Relaxed structures: In0.3125Ga0.6875Sb/In0.6875Al0.3125Sb on In0.25Al0.75Sb(001)

Each layer is strained to the substrate's lattice, and an alloy is one quasirandom cell.

Bulk In0.6875Al0.3125Sb, strained in its (001) plane (5 Al, 11 In and 16 Sb atoms), relaxed in r2SCAN+rVV10:
32
Lattice="8.8459 0 0 0 8.8459 0 0 0 13.1411" pbc="T T T"
In 4.434 4.441 0.746
In 8.834 4.444 0.75
Al 4.436 8.826 0.752
In 8.835 8.825 0.757
Sb 2.213 4.422 2.422
Sb 6.633 4.431 2.443
Sb 2.309 8.845 2.36
Sb 6.538 8.836 2.38
In 2.246 2.201 4.107
In 6.6 2.201 4.11
In 2.247 6.643 4.104
In 6.601 6.644 4.107
Sb 0 2.2 5.771
Sb 8.839 6.645 5.75
Sb 4.423 2.297 5.873
Sb 4.434 6.549 5.853
Al 4.441 4.436 7.466
In 8.827 4.435 7.464
In 4.442 8.836 7.455
In 8.823 8.834 7.461
Sb 6.54 4.423 9.133
Sb 2.304 4.508 9.055
Sb 2.211 8.76 9.113
Sb 6.63 0.002 9.192
In 2.241 2.22 10.678
Al 6.602 2.217 10.678
Al 2.241 6.628 10.677
Al 6.607 6.631 10.678
Sb 0.002 6.625 12.143
Sb 8.76 2.221 12.222
Sb 4.423 6.716 12.24
Sb 4.508 2.128 12.319

A superlattice of the two layers (6 Al, 15 Ga, 27 In and 48 Sb atoms), relaxed in r2SCAN:
96
Lattice="8.8459 0 0 0 8.8459 0 0 0 38.3998" pbc="T T T"
In 0.035 4.434 0.776
Ga 4.385 4.441 0.846
In 0.044 8.831 0.831
In 4.384 8.839 0.836
Sb 6.562 4.505 2.347
Sb 6.638 8.757 2.447
Sb 2.28 4.418 2.474
Sb 2.213 0.007 2.579
Ga 6.622 6.607 3.947
Ga 2.229 2.235 4.025
In 6.63 2.233 3.979
Ga 2.225 6.612 4.007
Sb 4.45 6.628 5.478
Sb 8.82 6.616 5.459
Sb 0.08 2.221 5.574
Sb 4.352 2.212 5.59
Ga 4.431 4.453 7.005
Ga 8.838 4.453 7.004
Ga 4.43 8.81 7.009
Ga 8.838 8.808 7.009
Sb 2.212 4.515 8.443
Sb 6.62 -0.001 8.534
Sb 6.634 4.422 8.503
Sb 2.222 8.744 8.475
In 2.225 2.225 10.038
Ga 6.614 2.233 10.027
Ga 2.23 6.609 10.013
Ga 6.618 6.613 10.016
Sb 4.412 6.548 11.527
Sb 0.012 6.617 11.455
Sb 8.745 2.224 11.576
Sb 4.516 2.31 11.645
In 0.002 4.465 13.23
Ga 4.428 4.471 13.184
In 0.004 8.801 13.176
In 4.426 8.813 13.166
Sb 2.325 4.43 14.82
Sb 6.525 4.539 14.79
Sb 6.633 8.732 14.836
Sb 2.22 0.004 14.865
Ga 2.256 2.218 16.336
Ga 2.248 6.638 16.338
In 6.602 2.218 16.354
Ga 6.596 6.631 16.398
Sb 0.014 6.622 17.796
Sb 0.108 2.225 17.859
Sb 4.405 6.716 17.908
Sb 4.325 2.129 17.971
In 0.035 4.442 19.524
In 4.391 4.438 19.526
In 0.031 8.829 19.525
Al 4.391 8.832 19.535
Sb 6.542 0.014 21.095
Sb 2.213 4.44 21.238
Sb 6.637 4.407 21.157
Sb 2.305 8.825 21.172
In 6.602 6.643 22.799
In 2.246 2.2 22.877
In 6.602 2.201 22.852
In 2.248 6.645 22.914
Sb 8.839 2.2 24.514
Sb 8.808 6.646 24.489
Sb 4.432 2.299 24.616
Sb 4.469 6.548 24.592
Al 4.45 4.438 26.196
In 8.818 4.436 26.191
In 4.451 8.835 26.183
In 8.813 8.834 26.191
Sb 2.303 4.511 27.763
Sb 2.211 8.758 27.822
Sb 6.63 0.003 27.916
Sb 6.541 4.423 27.854
In 2.24 2.22 29.378
Al 6.604 2.218 29.38
Al 2.24 6.628 29.379
Al 6.609 6.63 29.381
Sb 0.001 6.627 30.834
Sb 8.755 2.221 30.913
Sb 4.426 6.716 30.925
Sb 4.514 2.129 31.003
In 4.447 4.442 32.561
In 8.819 4.446 32.571
Al 4.445 8.827 32.559
In 8.823 8.826 32.58
Sb 2.315 0.012 34.139
Sb 2.214 4.409 34.203
Sb 6.527 8.824 34.203
Sb 6.629 4.445 34.273
In 2.256 6.643 35.839
In 2.255 2.2 35.89
In 6.588 2.2 35.912
In 6.586 6.647 35.955
Sb 0.008 2.183 37.531
Sb 0.041 6.66 37.509
Sb 4.372 6.548 37.649
Sb 4.411 2.307 37.669
